Relaxed surfaces of Sr3Ge4Ga2O14 (P321)

Miller indices refer to the conventional cell with roughly a = 8.3 Å, c = 5.0 Å. A slab's termination, or an adsorbate's site, needn't be the most stable one. Unless it was free, the lattice is the bulk crystal's, which may come from another functional.

A (10-11) slab (6 Ga, 12 Ge, 42 O and 9 Sr atoms), relaxed in r2SCAN with the first 28 atoms held:
69
Lattice="8.3517 0 0 4.1758 8.7618 0 0 0 27.474" pbc="T T F"
Sr 6.568 0.241 11.548
O 8.22 2.195 11.609
O 5.268 2.769 11.782
Ge 6.314 4.187 11.845
O 5.268 5.605 11.908
O 8.22 6.179 12.081
Sr 6.568 8.133 12.143
O 2.524 1.97 12.329
Ge 9.37 2.73 12.841
Ga 4.176 2.165 13.16
O 4.176 8.005 13.158
O 9.726 4.401 13.296
O 4.735 0.408 13.397
O 7.109 4.214 13.425
Sr 3.567 5.583 13.886
Ge 8.352 5.583 13.886
O 7.109 6.951 14.348
O 8.911 1.995 14.376
O 9.726 6.764 14.476
Ga 8.352 0.238 14.612
O 4.176 3.16 14.615
Ge 9.37 8.435 14.932
O 6.7 0.433 15.444
Sr 6.568 3.032 15.63
O 8.22 4.986 15.692
O 5.268 5.56 15.865
Ge 6.314 6.978 15.928
O 5.268 8.396 15.991
O 5.7 0.157 7.606
O 4.965 2.898 7.774
O 6.692 7.931 7.817
O 7.676 2.986 7.914
Ge 6.25 1.811 8.031
Sr 6.311 5.109 8.002
Ga 8.502 8.126 8.487
O 1.327 1.755 9.109
O 4.276 5.224 9.098
Ge 1.834 0.1 9.15
O 8.66 6.446 9.203
O 6.889 1.463 9.647
Sr 3.484 3.021 9.669
Ge 8.234 2.772 9.754
O 3.487 0.319 9.934
O 9.607 4.046 10.238
O 4.946 7.994 10.246
O 7.059 4.197 10.256
Ga 4.204 6.28 10.482
Ge 9.277 5.727 10.683
O 10.818 6.5 11.162
O 4.041 0.343 16.13
Sr 2.363 2.405 16.319
O 2.509 4.955 16.563
Ge 9.271 5.646 17.015
O 7.416 6.904 17.263
Ga 4.184 5.129 17.445
O 9.851 7.314 17.451
O 8.646 2.106 17.623
O 6.313 3.936 17.784
Ge 8.519 8.494 17.85
Sr 11.988 8.603 17.936
O 5.592 1.093 18.228
O 3.856 3.404 18.341
Ga 7.966 3.383 18.644
O 8.811 5.007 18.628
O 4.556 6.466 18.581
Ge 5.414 2.755 18.805
O 7.549 8.552 19.25
Sr 6.702 6.287 19.484
O 6.686 2.974 20.05

A (10-10) slab (8 Ga, 16 Ge, 56 O and 12 Sr atoms), relaxed in r2SCAN:
92
Lattice="8.3517 0 0 0 9.8907 0 0 0 29.108" pbc="T T F"
O 7.03 2.191 7.352
O 3.882 2.799 7.431
O 4.097 8.161 7.433
Sr 5.469 0.175 7.598
Sr 5.695 4.174 7.654
Ga 8.24 1.474 8.417
O 1.693 6.843 8.449
O 7.961 9.439 8.41
Ga 0.262 7.833 8.722
O 1.645 1.478 8.804
Ge 3.351 7.467 8.793
Ge 3.132 2.369 8.911
O 4.301 5.976 9.202
O 4.312 1.126 9.462
O 7.545 6.731 9.735
O 5.593 3.776 10.037
O 5.535 8.758 9.994
O 2.852 3.724 10.067
O 2.898 8.637 10.137
O 7.738 1.93 10.194
Ge 4.197 4.908 10.729
Ge 6.309 7.433 10.84
Ge 4.223 9.825 10.861
Ge 6.294 2.485 11.035
Sr 0.678 4.765 11.074
Sr 0.736 0.053 11.198
O 2.825 6.006 11.468
O 2.871 1.046 11.647
O 5.493 6.068 11.601
O 5.502 1.093 11.768
O 7.311 8.232 12.072
O 7.133 3.352 12.339
O 4.316 3.761 12.298
O 4.367 8.662 12.354
Ge 3.218 7.338 12.561
Ge 3.211 2.44 12.659
O 1.67 3.268 12.977
O 1.725 8.203 12.991
O 0.083 5.649 13.32
Ga 0.07 7.411 13.319
O 0.052 0.769 13.45
Ga 0.013 2.538 13.461
Sr 5.953 4.946 13.929
O 3.739 6.48 14.02
Sr 6.006 9.855 13.967
O 3.688 1.659 14.169
O 7.864 8.183 14.905
O 7.915 3.363 15.055
Sr 1.777 4.896 15.146
Sr 1.83 9.878 15.107
Ga 4.189 7.304 15.614
O 4.227 9.073 15.625
Ga 4.246 2.431 15.756
O 4.258 4.193 15.755
O 5.901 1.639 16.084
O 5.846 6.574 16.097
Ge 7.387 7.402 16.416
Ge 7.394 2.504 16.513
O 0.191 1.18 16.721
O 2.957 6.49 16.736
O 0.14 6.081 16.777
O 3.135 1.61 17.003
O 1.326 8.749 17.306
O 7.047 8.796 17.427
O 1.317 3.774 17.473
O 7.001 3.836 17.606
Sr 4.912 9.789 17.877
Sr 4.854 5.077 18
Ge 2.119 7.357 18.04
Ge 0.047 0.017 18.213
Ge 2.133 2.409 18.235
Ge 0.021 4.934 18.346
O 7.074 1.205 18.937
O 3.562 7.912 18.881
O 1.417 6.066 19.038
O 7.028 6.118 19.007
O 1.359 1.084 19.081
O 3.369 3.111 19.34
O 0.136 8.717 19.612
O 0.125 3.866 19.873
Ge 7.308 7.473 20.163
Ge 7.527 2.375 20.281
O 5.82 8.364 20.27
Ga 4.438 2.009 20.353
O 5.869 2.999 20.626
O 3.785 0.403 20.665
Ga 4.065 8.368 20.657
Sr 1.52 5.668 21.421
Sr 1.293 9.667 21.476
O 8.273 1.681 21.642
O 8.058 7.043 21.643
O 2.854 7.651 21.723

A (10-11) slab (6 Ga, 12 Ge, 42 O and 9 Sr atoms), relaxed in r2SCAN with the first 26 atoms held:
69
Lattice="8.3517 0 0 4.1758 8.7618 0 0 0 27.4611" pbc="T T F"
O 10.876 6.404 11.596
Sr 6.568 0.241 11.782
O 8.22 2.195 11.844
O 5.268 2.769 12.017
Ge 6.314 4.187 12.08
O 5.268 5.605 12.143
O 8.22 6.179 12.316
Sr 6.568 8.133 12.377
O 2.524 1.97 12.563
Ge 9.37 2.73 13.076
Ga 4.176 2.165 13.395
O 4.176 8.005 13.392
O 9.726 4.401 13.531
O 4.735 0.408 13.631
O 7.109 4.214 13.659
Sr 3.567 5.583 14.121
Ge 8.352 5.583 14.121
O 8.911 1.995 14.611
O 7.109 6.951 14.583
O 9.726 6.764 14.711
Ga 8.352 0.238 14.847
O 4.176 3.16 14.85
Ge 9.37 8.435 15.166
O 6.7 0.433 15.679
Sr 6.568 3.032 15.865
O 8.22 4.986 15.926
O 8.067 0.123 7.757
O 5.333 2.699 7.916
Sr 10.967 6.738 7.954
O 9.684 8.735 7.991
Ge 6.598 1.512 8.193
O 7.957 3.009 8.235
Sr 6.418 4.892 8.318
O 6.6 7.882 8.353
Ge 1.03 0.047 8.952
Ga 8.302 8.196 9.131
O 4.136 5.288 9.201
O 8.953 6.414 9.433
O 1.466 1.619 9.571
O 7.011 1.457 9.896
Sr 3.669 2.677 9.964
Ge 8.367 2.761 10.031
O 4.674 7.937 10.413
O 9.725 4.013 10.527
O 7.124 4.229 10.527
O 4.086 0.308 10.673
Ga 4.181 6.192 10.767
Ge 9.343 5.671 11.027
O 5.207 5.597 16.174
Ge 6.286 6.983 16.183
O 5.301 8.468 16.21
O 4.05 0.322 16.322
Sr 2.351 2.213 16.539
O 2.452 4.624 16.945
Ge 9.265 5.384 17.323
O 9.64 7.086 17.56
O 4.797 3.231 17.712
Ga 4.161 5.029 17.697
O 8.223 2.153 17.762
O 7.025 7.221 17.791
Ge 8.403 8.378 17.981
Sr 12.095 8.381 18.246
O 5.723 0.493 18.646
O 8.484 4.847 18.811
O 3.4 1.124 18.875
O 4.134 6.235 18.927
Ge 4.975 2.05 19.002
Ga 7.636 3.285 18.984
O 6.188 2.84 20.024

A (11-21) slab (8 Ga, 16 Ge, 56 O and 12 Sr atoms), relaxed in r2SCAN with the first 37 atoms held:
92
Lattice="9.706 0 0 -1.0734 9.6465 0 0 0 28.3122" pbc="T T F"
O 8.037 4.126 11.869
O 6.858 8.968 11.893
Ga 3.808 0.64 12.028
Ga 0.158 3.792 11.956
Sr 7.098 1.718 12.224
O 5.514 5.199 12.191
Sr 0.923 7.244 12.224
O 0.233 1.962 12.277
O 8.154 6.845 12.743
Ge 7.176 5.373 12.77
Ge 4.546 7.726 12.77
O 4.08 9.415 12.969
Sr 3.505 3.916 13.122
O 1.056 4.796 13.093
O 2.793 1.419 13.376
O 3.212 6.743 13.371
O -0.376 9.122 13.382
Ge 1.063 1.188 13.626
Ge 7.559 8.447 13.587
O 5.902 7.557 13.893
O 5.429 2.452 14.081
O 8.151 0.528 14.231
O 7.214 4.908 14.471
O 0.746 2.137 15.084
Ga 2.678 6.608 15.147
O 0.851 6.942 15.06
Ga 6.327 3.455 15.218
Sr 4.516 0.414 15.415
Sr -0.088 4.534 15.415
O 8.034 8.015 15.382
O 2.753 4.778 15.467
O 2.041 0.015 15.933
Ge 8.14 0.895 15.961
Ge -0.011 8.189 15.961
O 7.674 2.584 16.159
Sr 6.024 6.732 16.313
O 3.576 7.611 16.284
O 8.939 6.109 7.782
O 0.974 8.928 8.138
O 5.174 1.409 8.619
Ga 0.078 7.436 8.562
O 3.772 5.877 8.924
Ga 6.894 0.983 8.968
O 2.885 3.148 9.04
Sr 3.1 8.311 9.021
Sr 8.103 4.481 9.159
O 5.876 8.857 9.17
Sr 1.095 0.982 9.591
O 8.196 1.94 9.599
Ge 4.497 2.752 9.584
O 5.643 4.064 9.657
Ge 2.26 4.915 9.687
O 1.351 6.486 9.771
O 8.683 8.318 9.942
O 6.636 6.367 10.125
O 0.743 3.932 10.19
Ge 7.011 8.078 10.308
Ge 4.903 5.657 10.385
O 1.749 9.296 10.962
O 3.337 4.851 11.091
O 4.474 7.408 11.072
O 4.656 2.091 11.255
O 5.368 4.259 16.582
O 5.723 9.582 16.593
Ge 3.651 4.073 16.75
Ge 1.308 1.589 16.786
O 3.436 2.274 16.843
O 9.437 0.764 17.165
O 7.964 5.348 17.386
O 1.122 3.335 17.465
O -0.009 7.831 17.732
O 3.384 5.02 18.193
O 4.501 0.069 18.353
Ga 5.286 9.416 18.392
Sr 2.533 7.337 18.494
O 1.955 1.073 18.57
Ge 3.631 1.547 18.555
Sr 7.316 3.177 18.6
Ga 8.784 6.389 18.559
O 5.204 7.571 18.594
O 0.641 5.601 19.211
Ge 0.973 3.861 19.252
O 7.299 0.825 19.42
O 4.598 2.706 19.395
O 5.871 4.797 19.593
Sr 9.518 0.347 19.662
O -0.264 2.827 19.832
Ge 4.025 4.468 19.802
Ge 5.854 6.542 19.875
O 7.56 7.105 19.915
O 2.425 3.786 20.306
O 4.16 6.159 20.614

A (02-21) slab (8 Ga, 16 Ge, 56 O and 12 Sr atoms), relaxed in r2SCAN with the first 39 atoms held:
92
Lattice="8.3517 0 0 -4.1758 12.2531 0 0 0 26.893" pbc="T T F"
O -2.524 10.533 11.415
O 3.617 0.326 11.505
O 4.176 3.187 11.634
O 0.131 9.807 11.617
Ga 4.176 11.358 11.636
Sr 1.784 2.168 11.73
Ge -1.019 4.946 12.12
O 3.083 6.006 12.115
Ge 0 7.984 12.156
Sr 4.785 7.984 12.156
O 3.083 9.962 12.196
Ge -1.019 11.021 12.191
Sr 5.959 1.546 12.581
O 0 0.528 12.677
Ga 4.176 4.609 12.675
O 0.131 6.16 12.695
O -0.559 3.389 12.806
O 5.827 5.434 12.896
O -1.374 8.536 13.355
O 1.243 8.402 13.538
Ge 2.037 9.98 13.615
O 1.243 11.558 13.692
O -1.374 11.423 13.876
O 1.651 2.272 14.334
O 3.617 4.317 14.424
O 4.307 1.546 14.536
Ga 0 3.097 14.556
Sr 1.784 6.16 14.649
O 4.176 7.179 14.554
Ge -1.019 8.938 15.039
O 3.083 9.998 15.034
O 7.259 1.7 15.115
Ge 3.157 2.76 15.11
Sr -3.567 11.976 15.075
Ge 0 11.976 15.075
Sr 5.959 5.538 15.5
O 0 4.52 15.596
Ga 4.176 8.601 15.594
O 0.131 10.152 15.614
O 0.468 0.728 7.765
O 1.295 3.691 7.993
Ge 1.506 2.026 8.385
O 7.105 2.944 8.42
O -0.857 8.643 8.485
O 5.669 6.34 8.621
O -0.009 5.896 8.652
Sr -2.512 10.469 8.703
Ga 4.126 7.217 8.771
O -0.231 11.293 8.761
O 3.148 1.872 8.938
O 3.845 8.913 8.902
Ge 7.455 1.142 9.149
Ge -0.075 4.185 9.163
Ge -1.161 7.117 9.176
Sr 4.866 3.788 9.309
O 3.094 5.867 9.338
Sr 1.404 9.663 9.368
Ga 4.173 0.488 9.703
O 3.553 11.707 9.847
O 5.821 1.308 9.901
O 0.484 1.984 9.929
O -1.421 4.505 10.474
O 1.139 4.452 10.642
Ge 1.995 5.978 10.719
O 1.272 7.586 10.783
O -1.4 7.427 10.95
O -0.588 7.408 15.731
O -2.555 9.501 15.814
O 2.802 0.316 16.335
O 5.447 0.135 16.459
Ge 6.186 1.726 16.513
O 5.324 3.248 16.541
O 2.587 3.153 16.734
O 4.082 5.353 16.793
O 1.522 6.392 17.325
O 3.798 8.059 17.535
Ga -0.258 7.091 17.599
Ge 3.963 3.755 17.75
Ge 3.183 6.404 17.839
Sr 1.456 10.266 17.799
O 7.265 1.861 17.917
Sr 0.41 4.048 17.921
O -1.277 5.686 17.964
O 3.958 11.109 18.017
Ge 3.136 0.766 18.089
Ga 0.043 0.533 18.36
O -0.186 8.668 18.411
Sr -2.263 9.74 18.366
O 4.171 2.144 18.581
O 1.562 1.366 18.726
O -0.589 11.514 18.774
O 3.238 4.948 19.009
